Relaxed crystal structures

YCu4Al (Cmmm), relaxed in r2SCAN:
{"group": "Cmmm", "cell": {"a": 5.076, "b": 8.654, "c": 4.117}, "sites": [["Y", "2a", 0, 0, 0], ["Cu", "4f", 0.25, 0.25, 0.5], ["Cu", "4i", 0, 0.3326, 0], ["Al", "2c", 0.5, 0, 0.5]]}

CeCu4Al (Cmmm), relaxed in r2SCAN:
{"group": "Cmmm", "cell": {"a": 5.17, "b": 8.787, "c": 4.161}, "sites": [["Ce", "2a", 0, 0, 0], ["Cu", "4f", 0.25, 0.25, 0.5], ["Cu", "4i", 0, 0.3326, 0], ["Al", "2c", 0.5, 0, 0.5]]}

ScCu4Al (Cmmm), relaxed in r2SCAN:
{"group": "Cmmm", "cell": {"a": 4.902, "b": 8.446, "c": 4.098}, "sites": [["Sc", "2a", 0, 0, 0], ["Cu", "4f", 0.25, 0.25, 0.5], ["Cu", "4i", 0, 0.3316, 0], ["Al", "2c", 0.5, 0, 0.5]]}

CeCu4Ga (Cmmm), relaxed in r2SCAN:
{"group": "Cmmm", "cell": {"a": 5.125, "b": 8.846, "c": 4.151}, "sites": [["Ce", "2a", 0, 0, 0], ["Cu", "4f", 0.25, 0.25, 0.5], ["Cu", "4i", 0, 0.3298, 0], ["Ga", "2c", 0.5, 0, 0.5]]}

CeCu4Al (Cmmm), relaxed in PBEsol:
{"group": "Cmmm", "cell": {"a": 5.081, "b": 8.71, "c": 4.118}, "sites": [["Ce", "2a", 0, 0, 0], ["Cu", "4f", 0.25, 0.25, 0.5], ["Cu", "4i", 0, 0.3308, 0], ["Al", "2c", 0.5, 0, 0.5]]}
